Relaxed surfaces of Zr6Nb2O17 (C2)

Miller indices refer to the conventional cell with roughly a = 42.0 Å, b = 5.3 Å, c = 5.0 Å, beta = 96.1°. A slab's termination, or an adsorbate's site, needn't be the most stable one. Unless it was free, the lattice is the bulk crystal's, which may come from another functional.

A (711) slab (16 Nb, 136 O and 48 Zr atoms), relaxed in r2SCAN with the first 82 atoms held:
200
Lattice="7.236 0 0 -2.6143 25.0598 0 0 0 27.1439" pbc="T T F"
O 5.595 14.334 11.301
O 1.197 0.929 11.395
O 0.15 5.17 11.365
O 3.996 11.37 11.351
O 1.651 8.361 11.562
O -1.449 21.11 11.62
O 5.084 2.29 11.662
O 5.389 6.532 11.714
Zr 1.611 16.422 11.749
Zr 5.217 16.415 11.739
O 3.316 15.353 11.897
Zr 3.234 1.091 12.028
Nb 0.004 7.189 12.004
Nb 4.077 19.88 12.017
Zr 3.858 13.412 12.097
Zr 0.313 19.941 12.143
Nb 6.744 1.085 12.207
Zr 3.484 7.166 12.159
Nb 0.109 13.482 12.235
Zr 5.52 4.319 12.257
Zr 2.158 10.41 12.302
O 1.853 12.554 12.268
Zr -1.018 23.153 12.274
Zr 2.502 23.207 12.32
Zr 1.81 4.268 12.409
Zr 5.712 10.482 12.375
O 1.218 18.196 12.627
O -1.514 18.775 12.598
O 4.424 24.063 12.571
O 0.013 2.997 12.794
O 3.914 9.198 12.802
O 3.703 4.951 12.854
O 0.049 15.438 12.893
O 0.839 21.976 12.867
O 3.671 21.527 13.03
O 4.935 0.205 13.051
O 1.596 6.403 13.056
O 5.632 12.614 13.172
O 0.384 10.313 13.257
O 2.608 2.414 13.474
O -0.288 24.74 13.455
O -0.663 7.894 13.614
O 3.504 19.066 13.689
O 4.803 16.51 13.784
O 6.372 5.111 13.958
O 3.409 13.888 14.116
O 7.13 1.006 14.238
O 2.95 11.012 14.173
O -1.208 22.296 14.241
O 3.959 7.217 14.342
O 0.568 13.417 14.328
O 2.167 16.381 14.278
O 0.271 19.93 14.264
O 5.005 2.975 14.373
O 5.46 10.408 14.539
O 1.656 4.337 14.639
O 2.359 23.157 14.597
O 1.962 8.578 14.691
Zr -1.817 18.468 14.726
Zr 1.789 18.462 14.717
O -0.111 17.4 14.874
Zr -0.194 3.138 15.005
Nb 3.812 9.236 14.982
Nb 0.65 21.926 14.994
Zr 0.056 9.213 15.137
Zr 0.43 15.459 15.074
Zr 4.121 21.988 15.12
Nb 3.317 3.132 15.184
Zr 2.092 6.366 15.234
O 5.661 14.601 15.245
Nb 3.918 15.529 15.212
Zr 5.405 0.14 15.251
Zr 1.689 0.194 15.298
Zr -1.269 12.457 15.28
Zr 5.619 6.315 15.386
Zr 2.285 12.529 15.353
O 3.611 1.05 15.549
O 5.026 20.242 15.604
O 2.295 20.822 15.575
O 3.821 5.044 15.771
O 0.275 6.998 15.832
O 0.486 11.245 15.779
O 4.358 12.462 7.908
O 3.175 15.016 7.914
O 6.066 0.855 8.071
O 0.092 15.967 8.073
O 2.697 6.83 8.218
O 3.034 9.81 8.168
O -1.76 18.368 8.157
O 2.394 19.361 8.288
O 4.193 21.994 8.339
O 3.666 3.222 8.389
O 1.724 12.345 8.38
O 1.871 23.953 8.352
O 1.53 0.096 8.462
O 5.311 6.262 8.499
O 0.213 9.358 8.49
O 1.573 4.491 8.603
O -0.536 13.367 8.684
Zr 1.491 14.379 8.776
Zr 4.817 14.282 8.859
Nb 3.426 5.313 8.995
Nb -0.395 17.453 9.043
O 0.476 21.988 9.011
Zr 3.945 24.146 8.968
Nb 3.514 11.372 9.099
Zr 1.881 2.388 9.171
O 5.34 10.452 9.245
Zr 0.063 11.382 9.168
Zr 3.558 17.996 9.197
Zr 2.444 21.099 9.225
Zr 5.258 2.099 9.35
Zr -0.333 5.147 9.322
Zr 5.697 8.394 9.327
Zr 1.958 8.493 9.308
Nb 0.295 24.108 9.274
Zr -1.379 21.142 9.446
O -0.093 2.944 9.453
O 5 16.355 9.536
O 1.867 16.921 9.69
O 3.462 0.982 9.836
O 0.186 7.118 9.79
O 3.384 13.448 10.011
O -0.163 19.514 9.977
O 4.247 19.927 9.995
O 5.133 4.348 10.097
O -1.468 23.203 10.107
O 1.781 10.572 10.235
O 3.866 8.209 10.26
O 6.054 0.337 10.519
O 3.027 22.77 10.459
O 2.771 5.743 10.673
O 0.968 14.493 10.778
O -0.31 17.024 10.889
O 2.471 3.035 10.957
O -0.416 11.87 11.113
O -0.873 8.914 11.205
O 2.188 20.302 11.223
O 0.696 24.008 11.246
O 3.708 17.886 11.286
O 4.601 23.988 15.724
O 3.948 17.498 15.931
O 5.446 8.456 16.034
O 0.296 23.562 16.043
O 1.396 2.16 16.081
O 2.25 14.686 16.169
O 4.222 12.397 16.267
O 5.987 1.837 16.398
O 6.59 4.516 16.43
O 3.244 10.047 16.566
O 0.104 21.027 16.635
O 1.5 18.473 16.736
O 3.051 7.386 16.805
O -0.395 13.179 17.044
O 0.078 15.936 17.068
O 1.683 5.314 17.165
O -1.18 18.529 17.246
O 3.376 3.094 17.297
O 3.954 21.925 17.267
O 2.592 24.498 17.337
O 0.539 9.184 17.421
O 4.417 15.453 17.354
O 2.081 12.519 17.515
O 5.424 6.37 17.587
Zr -1.654 20.606 17.617
O -1.133 25.009 17.575
Zr 2.017 20.454 17.713
O 5.818 10.631 17.815
Zr 3.699 5.243 17.972
Nb 0.461 11.349 18.044
Zr 4.437 17.475 17.999
Nb 0.058 5.182 18.127
Zr 5.951 8.367 18.052
Zr 3.862 11.296 18.132
Nb 4.467 23.804 18.09
Zr 0.688 23.864 18.06
Zr 1.68 1.947 18.214
Zr 5.226 2.013 18.248
Zr 2.648 14.499 18.222
Nb 0.561 17.532 18.219
O 3.838 19.487 18.319
Zr 2.356 8.244 18.428
O -1.154 22.578 18.379
Zr -0.88 14.421 18.481
O 2.401 16.779 18.581
O 1.555 22.177 18.58
O 7.014 1.362 18.826
O 5.358 3.993 18.751
O 3.444 0.948 18.878
O 0.226 7.008 18.884
O 4.229 9.036 18.897
O 4.225 13.319 18.924
O 0.957 3.773 18.995
O 2.042 10.471 18.963
O 0.731 19.28 18.956
O -1.146 16.757 19.106
O 0.93 14.632 19.227
O 3.004 6.509 19.289
O -0.199 12.305 19.396
O 3.944 23.757 19.71

A (310) slab (12 Nb, 102 O and 36 Zr atoms), relaxed in r2SCAN with the first 77 atoms held:
150
Lattice="4.9802 0 0 -2.138 22.101 0 0 0 31.0533" pbc="T T F"
O -0.432 10.403 11.942
O 1.786 12.089 11.927
O 1.056 4.097 12.165
Nb -2.022 22.096 12.219
Zr 0.242 8.247 12.271
O 1.73 17.682 12.331
O -0.442 13.04 12.405
Zr 0.352 19.333 12.543
O 3.534 1.056 12.8
Nb 2.444 5.641 12.836
O 1.711 9.795 12.944
Zr 2.751 13.86 12.925
O -1.275 15.791 12.877
O 1.898 20.661 12.996
O 1.025 1.686 13.174
O 3.285 3.706 13.155
O 4.156 6.201 13.376
Nb 0.398 11.383 13.456
O 1.344 15.517 13.604
O 1.655 7.318 13.743
O -0.783 21.328 13.68
O -1.194 18.643 13.765
Zr 0.091 3.44 14.089
O -0.513 8.631 14.15
Nb 2.726 17.055 14.141
O 3.667 11.325 14.231
O 1.315 13.019 14.331
O 1.528 5.004 14.579
Zr 2.405 0.907 14.668
O 1.487 18.602 14.72
Zr 2.6 9.063 14.77
O 3.607 13.911 14.851
Zr 2.842 20.274 15.01
Zr 0.133 6.669 15.231
O 1.188 10.737 15.249
O 4.117 1.968 15.339
O -0.692 16.651 15.281
Zr 0.379 14.77 15.362
O 1.318 21.497 15.512
O 4.215 4.684 15.56
O 1.498 2.656 15.699
Zr 2.71 12.211 15.927
O 3.274 7.236 15.959
O 1.818 16.43 15.979
O 1.113 0.193 16.191
O -0.614 19.695 16.2
O 1.132 8.356 16.302
O 3.355 10.028 16.427
Zr 2.464 4.384 16.513
Zr 0.437 18.005 16.575
O -0.432 12.273 16.847
O 1.786 13.959 16.832
Nb 0.116 1.865 17.124
O 1.056 5.967 17.07
Zr 0.242 10.118 17.177
O 1.73 19.553 17.236
O -0.442 14.91 17.31
Zr 0.352 21.203 17.448
O 3.534 2.926 17.705
Nb 2.444 7.512 17.741
O 1.711 11.666 17.849
Zr 2.751 15.731 17.83
O -1.275 17.661 17.782
O 4.036 0.431 17.901
O 1.025 3.556 18.079
O 3.285 5.576 18.06
O 4.156 8.071 18.281
Nb 0.398 13.254 18.361
O 1.344 17.387 18.509
O 1.355 1.097 18.585
O 1.655 9.188 18.648
O -1.194 20.514 18.67
Zr 0.091 5.31 18.994
Nb 2.726 18.926 19.046
O -0.513 10.501 19.055
O 3.667 13.195 19.136
O 1.315 14.889 19.236
O -0.479 10.814 7.405
O -1.159 13.946 7.874
O 1.368 8.236 8.062
Zr 3.082 12.214 8.098
O 1.581 0.359 8.322
O -1.416 16.737 8.528
Nb 0.362 9.619 8.656
O 1.578 13.666 8.792
O -1.1 19.615 8.823
O 4.252 6.209 9.081
Nb 2.905 15.215 9.228
Zr 0.37 1.491 9.325
O 3.649 9.111 9.349
O 1.527 11.127 9.293
O 1.348 3.288 9.655
Zr 0.038 20.955 9.656
Zr 2.679 7.26 9.802
O -1.125 11.899 9.891
O 1.594 16.615 9.896
Zr 2.887 18.323 9.981
O 3.973 2.896 10.292
Zr 0.011 4.774 10.33
O 4.219 0.099 10.355
Zr 0.561 12.992 10.439
O -0.624 14.787 10.389
O 1.337 19.581 10.427
O 1.192 8.954 10.487
O 1.534 0.864 10.879
Zr 2.712 10.321 11.042
O 3.145 5.267 11.069
O 1.837 14.535 11.186
O -0.617 17.832 11.247
O 1.08 6.49 11.261
O -0.961 20.481 11.359
O 3.351 8.036 11.526
Zr 2.452 2.622 11.557
Zr 0.499 16.153 11.673
O 1.454 6.821 19.299
Zr 2.2 2.781 19.604
Zr 2.563 10.896 19.628
O 1.447 20.591 19.6
Zr 0.069 0.091 19.84
O -1.296 15.785 19.84
O 3.833 3.785 20.229
Zr 0.278 8.41 20.186
O 1.24 12.653 20.209
Zr 0.543 16.535 20.299
O -0.75 18.493 20.316
O 3.364 1.093 20.424
O 4.153 6.497 20.426
O 1.249 4.302 20.739
O 1.792 18.368 20.759
Zr 2.809 14.159 20.9
O 0.986 1.835 21.168
O 3.511 8.918 21.212
O 1.214 10.164 21.196
Zr 0.493 19.864 21.202
O 3.366 11.605 21.318
O -0.973 21.332 21.289
O 1.58 15.607 21.659
O 1.158 7.395 21.789
Nb -0.292 3.74 21.867
Zr 3.006 7.1 22.096
Zr 0.227 12.009 22.1
O -0.638 13.872 22.074
Zr 2.525 0.798 22.183
O 1.235 21.17 22.579
O 3.722 2.327 22.787
O 4.001 5.124 22.769
Nb 2.753 10.142 22.826
O 1.722 11.615 23.406
O -0.647 10.743 23.473
O 2.806 8.433 23.636

A (11-2) slab (20 Nb, 170 O and 60 Zr atoms), relaxed in r2SCAN with the first 102 atoms held:
250
Lattice="11.6204 0 0 -3.2878 20.6664 0 0 0 28.1427" pbc="T T F"
Zr -0.163 9.923 11.748
Nb 6.133 12.554 11.939
Zr 0.872 20.313 11.931
O 2.29 3.075 11.996
O 2.852 19.23 11.994
O 7.52 3.585 12.149
O 2.602 7.731 12.073
Zr -0.085 15.054 12.079
Zr 9.342 2.314 12.239
O 7.723 6.178 12.187
Zr 6.128 17.624 12.184
O 7.738 8.631 12.416
Nb 9.382 7.385 12.462
O -0.29 7.762 12.471
O 7.952 18.83 12.528
O 0.588 0.7 12.622
O -0.266 3.106 12.565
O 7.639 11.224 12.627
Zr 3.281 4.872 12.653
O 1.272 5.51 12.684
O 2.628 12.148 12.668
O 7.792 13.727 12.736
O 2.429 16.801 12.657
O 5.524 1.071 12.84
O 5.019 3.552 12.811
O 5.107 6.163 12.906
O 0.021 12.184 12.931
Zr 9.514 12.41 12.889
O 7.73 16.335 12.902
O 10.095 5.441 12.978
Zr 3.333 10.002 12.997
Zr 4.325 20.269 13.048
O 5.019 8.661 13.129
O 1.3 9.687 13.113
Nb -2.151 17.567 13.13
O 9.566 0.561 13.228
O 5.166 11.26 13.223
O -1.549 10.175 13.252
O 1.384 14.423 13.336
Zr 3.425 14.988 13.299
O -0.257 16.829 13.288
O 5.26 13.713 13.414
Nb 1.237 2.283 13.55
O -1.361 14.355 13.605
O 5.083 16.3 13.632
Zr 6.69 4.851 13.662
Zr 1.295 7.442 13.742
O 0.708 19.281 13.657
O 2.99 1.042 13.773
O 5.626 18.769 13.898
Zr 6.714 9.835 13.996
O 9.168 2.987 14.244
Nb 1.39 12.466 14.188
O -1.891 19.142 14.243
Zr 7.749 20.225 14.179
O 9.479 7.643 14.322
Zr 6.793 14.966 14.327
O 2.777 3.497 14.397
O 2.98 6.091 14.435
Zr 1.385 17.536 14.432
Zr 4.599 2.226 14.487
Nb 4.639 7.297 14.71
O 6.588 7.674 14.719
O 2.995 8.543 14.665
O 6.612 3.018 14.813
O 3.209 18.742 14.776
O 7.465 0.613 14.87
Zr 10.159 4.784 14.901
O 8.149 5.422 14.932
O 2.896 11.137 14.875
O 9.505 12.06 14.916
O -2.314 16.713 14.905
O 3.049 13.639 14.984
O 0.781 0.983 15.088
O 0.276 3.464 15.059
Zr 4.771 12.322 15.137
O 2.987 16.247 15.15
O 5.352 5.353 15.226
O 0.364 6.075 15.154
Zr -1.41 9.915 15.245
O 6.898 12.096 15.179
Zr -0.418 20.182 15.296
O 0.276 8.574 15.377
O 8.177 9.599 15.361
Nb 4.727 17.479 15.378
O 4.823 0.473 15.476
O 5.329 10.088 15.5
O 0.423 11.172 15.471
Zr -1.318 14.9 15.547
O 6.62 16.741 15.536
O 8.261 14.335 15.585
O 0.517 13.626 15.663
Nb 8.114 2.195 15.798
Zr 1.947 4.763 15.91
O 5.517 14.267 15.854
O 0.34 16.212 15.88
O 7.585 19.193 15.906
O 9.867 0.955 16.022
Zr 8.173 7.354 15.99
O 0.883 18.681 16.146
Zr 1.971 9.747 16.244
Zr 3.006 20.137 16.428
O -0.191 3.464 7.645
O -0.423 6.2 7.858
O -0.322 8.994 7.959
Zr 1.089 5.011 8.338
O -0.366 11.656 8.251
O 0.159 16.857 8.323
O 9.471 1.356 8.387
O 2.818 3.678 8.381
O 2.875 6.237 8.438
O -0.479 14.217 8.615
O 2.77 8.886 8.661
Zr 1.109 10.185 8.654
O 2.92 11.434 8.754
O 3.124 14.226 8.945
Zr 1.22 15.351 8.937
Nb 10.824 2.425 9.037
Zr 4.318 4.963 9.203
O -1.734 19.23 9.183
O 0.779 1.323 9.253
Zr -0.738 7.567 9.25
O 2.923 16.766 9.263
Zr 4.332 10.076 9.606
Nb -0.563 12.707 9.742
O 7.364 19.536 9.711
O 6.962 3.212 9.765
O 7.517 8.251 9.865
Zr 4.522 15.329 9.948
Zr -0.69 17.833 9.886
Zr 5.846 20.619 9.928
Zr 2.408 2.436 10.048
O 0.705 3.787 9.999
O 6.16 5.763 9.956
O 0.836 6.319 10.052
O 4.451 7.936 10.096
Nb 2.538 7.528 10.167
O 0.821 8.765 10.207
O 4.376 3.245 10.299
O 5.348 0.794 10.355
O 9.715 3.589 10.403
O 0.84 11.346 10.416
O 7.294 12.062 10.431
O 6.966 16.63 10.449
O 1.072 18.842 10.357
Zr 7.944 4.823 10.522
Zr 2.714 12.564 10.527
O 9.779 6.178 10.573
O 0.948 13.812 10.573
O 4.696 12.157 10.653
O 0.865 16.338 10.744
Zr -2.596 20.255 10.703
O 2.716 0.618 10.81
O 10.427 1.165 10.814
O 3.308 5.615 10.759
O 5.939 9.831 10.844
Zr 8.026 10.09 10.796
O 9.818 8.784 10.871
O -1.713 11.364 10.897
O 6.108 14.332 10.894
O 3.07 10.186 11.028
Nb 2.489 17.626 10.959
Nb 5.953 2.276 11.144
O -1.689 13.887 11.081
O 4.435 16.965 11.13
Zr 6.182 7.633 11.209
Zr 8.067 15.178 11.166
O -1.846 16.465 11.288
O 7.806 1.114 11.442
O 3.45 14.467 11.388
O 5.342 19.334 11.428
Zr -0.207 4.979 11.47
O -1.222 18.905 11.734
O 4.349 2.953 16.442
Nb 8.281 12.401 16.425
O 5.013 19.127 16.422
Zr 2.074 14.88 16.525
O 4.771 7.629 16.583
Zr 8.32 17.425 16.65
Zr -0.092 2.182 16.688
O 9.717 5.911 16.745
O 9.715 3.308 16.778
O -1.502 18.64 16.937
O 2.577 0.443 17.046
O 9.79 8.465 17.019
O -1.611 13.587 17.141
O 4.649 16.763 17.121
O 7.101 3.399 17.222
Zr 5.279 4.698 17.203
O 3.352 5.459 17.209
O 9.717 11.102 17.168
O 4.604 11.858 17.235
O 1.866 2.86 17.328
O 7.12 5.987 17.347
Nb -0.144 6.971 17.309
O 1.751 7.677 17.319
O -1.725 16.135 17.333
O 7.71 0.871 17.435
O 0.537 5.127 17.394
O 7.163 8.483 17.5
Zr 5.423 9.811 17.458
Zr 0.083 12.189 17.496
Zr 6.46 20.126 17.466
O 3.44 9.505 17.638
O 2.038 13.031 17.562
Nb -0.098 17.331 17.728
O 0.854 10.436 17.81
O 7.515 13.598 17.804
Zr 5.797 15.023 17.821
O 7.164 11.08 17.86
O 1.72 16.469 17.885
O 5.083 0.62 18.027
O -0.105 0.685 18.078
Nb 3.48 1.984 18.088
O 2.96 18.923 18.101
Zr 8.558 4.573 18.197
Zr 3.582 7.377 18.17
O 3.618 14.821 18.155
O 7.329 16.361 18.17
O 8.073 18.773 18.414
Zr -1.733 20.11 18.45
Zr 8.684 9.681 18.497
Nb 3.678 12.8 18.658
O 4.873 3.084 18.907
O 5.095 5.987 18.914
Zr 3.423 17.059 18.929
O 0.01 18.955 18.948
Zr 6.686 1.929 19.007
O -0.501 7.144 18.986
Nb 6.774 7.139 19.017
Zr -1.537 14.675 19.004
O 5.178 8.463 19.131
O -0.17 13.34 19.172
O 5.665 19.267 19.181
O 5.482 13.484 19.304
O -0.428 16.384 19.324
O 8.289 3.015 19.427
O 2.647 0.967 19.454
Zr 7.436 12.619 19.599
O 5.235 16.412 19.646
Nb 6.713 17.74 19.622
Zr 1.902 19.727 19.627
O 7.88 5.763 19.691
O 7.893 8.416 19.86
O 8.689 11.148 19.886
O 3.244 11.882 20.034
O 8.606 14.057 20.181
O 6.262 0.554 20.36
O 2.538 18.014 20.403
O 7.501 17.804 21.144

A (60-1) slab (12 Nb, 102 O and 36 Zr atoms), relaxed in r2SCAN with the first 55 atoms held:
150
Lattice="5.2495 0 0 -2.6248 24.2973 0 0 0 27.5688" pbc="T T F"
Zr 1.136 1.885 11.56
O 0.418 8.129 11.591
O 1.611 10.414 11.603
O 1.001 18.629 11.733
Nb 0.786 16.695 11.782
O 2.281 15.163 11.901
O 1.708 23.87 11.935
Zr 3.776 7.467 12.069
O 2.195 5.894 12.205
O -0.263 14.908 12.3
O 4.079 9.989 12.377
Zr 1.113 13.274 12.422
Zr -1.85 22.591 12.471
O 2.955 1.977 12.624
O -0.294 5.668 12.681
O 1.878 21.003 12.721
O 2.984 12.363 12.823
Zr 3.354 4.126 12.9
O -0.681 20.882 12.931
Zr 2.746 19.049 13.104
Zr 0.729 9.675 13.308
O -0.681 17.216 13.277
O 0.359 1.438 13.385
O 2.331 8.133 13.528
O 1.878 17.095 13.487
O 0.33 11.823 13.584
Zr 3.4 15.507 13.738
Zr 3.738 0.527 13.786
O 1.454 3.812 13.832
O -0.263 23.19 13.909
O -0.43 7.907 14.003
Zr 1.151 6.334 14.14
O 1.708 14.228 14.273
O 2.281 22.935 14.308
Nb 0.786 21.403 14.427
O 1.001 19.469 14.476
O 4.236 3.387 14.605
O 3.043 5.671 14.618
Zr 3.761 11.915 14.648
O 2.198 10.302 14.783
O -0.844 13.966 14.797
O -1.599 19.065 14.908
Nb 0.75 2.629 15.112
O -0.474 10.064 15.191
Zr 0.105 17.737 15.221
O 2.151 1.112 15.25
Nb 3.375 8.547 15.329
O -1.599 16.408 15.533
O -0.844 21.508 15.645
O 4.823 0.874 15.658
O 0.418 5.505 15.823
O 1.611 7.789 15.836
Zr -1.488 23.559 15.793
Nb 0.786 14.071 16.014
O 1.001 16.004 15.966
O 1.691 20.804 7.162
O -0.324 11.391 7.499
O 4.716 2.131 7.661
O 2.16 17.836 7.715
O 2.389 8.377 7.824
O -0.309 17.608 7.895
Nb 0.935 19.314 7.928
O 3.235 4.805 8.106
Zr 3.796 9.778 8.138
O -1.206 23.122 8.22
Zr 0.622 0.74 8.372
O -0.308 8.164 8.388
O 1.655 23.692 8.544
O 2.629 14.996 8.615
Zr 0.896 16.009 8.571
Zr 3.316 6.675 8.7
O 0.006 14.197 8.849
Zr 2.674 21.843 8.84
O -0.704 19.903 8.888
Zr 0.589 12.133 9.093
Zr 3.957 3.297 9.166
O 0.441 4.204 9.229
O 2.258 10.8 9.15
Zr -1.774 18.09 9.366
O 2.343 1.372 9.472
O 1.843 19.692 9.508
O 1.531 6.568 9.688
Zr 1.141 8.716 9.834
O -0.405 10.421 9.844
O 4.917 1.221 10.12
O 1.838 16.907 10.132
O -0.619 16.435 10.211
O 0.935 22.098 10.186
Zr 3.598 14.467 10.272
Nb 0.782 24.083 10.273
O 4.249 6.114 10.399
O 3.101 8.521 10.376
O 2.098 12.954 10.514
O -1.65 21.64 10.653
O -0.576 12.679 10.807
Nb 0.757 5.165 10.886
O 2.19 3.693 10.992
Zr 0.078 20.384 11.07
Nb 3.304 11.088 11.158
O -1.52 18.914 11.224
O -0.88 24.082 11.335
O 4.858 3.472 11.438
O 2.279 12.644 16.118
O 1.647 21.184 16.124
Zr 3.81 4.764 16.303
O 2.195 3.237 16.436
O -0.295 12.31 16.571
O 0.439 23.528 16.606
O 4.059 7.357 16.663
Zr -1.944 20.07 16.666
Zr 1.148 10.746 16.802
O -0.231 3.013 16.92
O 1.892 18.372 16.872
O 2.998 9.717 16.995
Zr 3.368 1.453 17.087
O -0.646 18.377 17.19
O -0.876 14.652 17.342
Zr 2.732 16.449 17.382
Zr 0.711 7.024 17.537
O -2.144 22.664 17.588
O 1.419 0.782 17.662
O 2.264 5.443 17.669
O 0.351 9.134 17.784
O 1.699 14.57 17.879
O -0.328 20.769 18.002
Zr 1.132 22.427 18.086
Zr 3.419 12.688 18.249
O -0.46 5.247 18.282
O 1.706 11.683 18.429
O 4.18 0.254 18.607
Zr 1.379 3.454 18.64
Nb 0.656 18.864 18.604
O 3.092 2.73 18.714
O 2.233 20.21 18.671
Zr 3.842 9.215 18.753
O 2.204 7.645 18.933
O -1.485 16.569 19.05
O 1.15 17.122 19.033
Zr -0.068 15.223 19.065
O -1.09 11.049 19.196
Nb 0.694 0.092 19.26
Nb 3.266 6.068 19.257
O -0.619 7.427 19.605
O -0.373 22.952 19.565
Zr -1.433 21.24 19.661
O -1.083 13.752 19.798
O 0.801 1.782 19.969
O -0.243 19.514 20.135
O 2.402 22.626 20.051
O 2.193 4.872 20.166
